Relaxed crystal structures

NaBaN (P-62m), relaxed in r2SCAN:
{"group": "P-62m", "cell": {"a": 6.968, "c": 4.094}, "sites": [["Na", "3f", 0.2464, 0, 0], ["Ba", "3g", 0.5974, 0, 0.5], ["N", "1b", 0, 0, 0.5], ["N", "2c", "1/3", "2/3", 0]]}

NaMgBi (F-43m), relaxed in r2SCAN:
{"group": "F-43m", "cell": {"a": 7.081}, "sites": [["Mg", "4a", 0, 0, 0], ["Na", "4b", 0.5, 0.5, 0.5], ["Bi", "4c", 0.25, 0.25, 0.25]]}

NaMgBi (Cmc21), relaxed in r2SCAN:
{"group": "Cmc2_1", "cell": {"a": 4.79, "b": 26.292, "c": 7.97}, "sites": [["Mg", "4a", 0, 0.9432, 0.145], ["Mg", "4a", 0, 0.6084, 0.3528], ["Mg", "4a", 0, 0.2752, 0.3301], ["Bi", "4a", 0, 0.0484, 0.273], ["Bi", "4a", 0, 0.7159, 0.2214], ["Bi", "4a", 0, 0.3832, 0.2292], ["Na", "4a", 0, 0.4758, 0.4845], ["Na", "4a", 0, 0.1488, 0.0263], ["Na", "4a", 0, 0.8226, 0.0321]]}
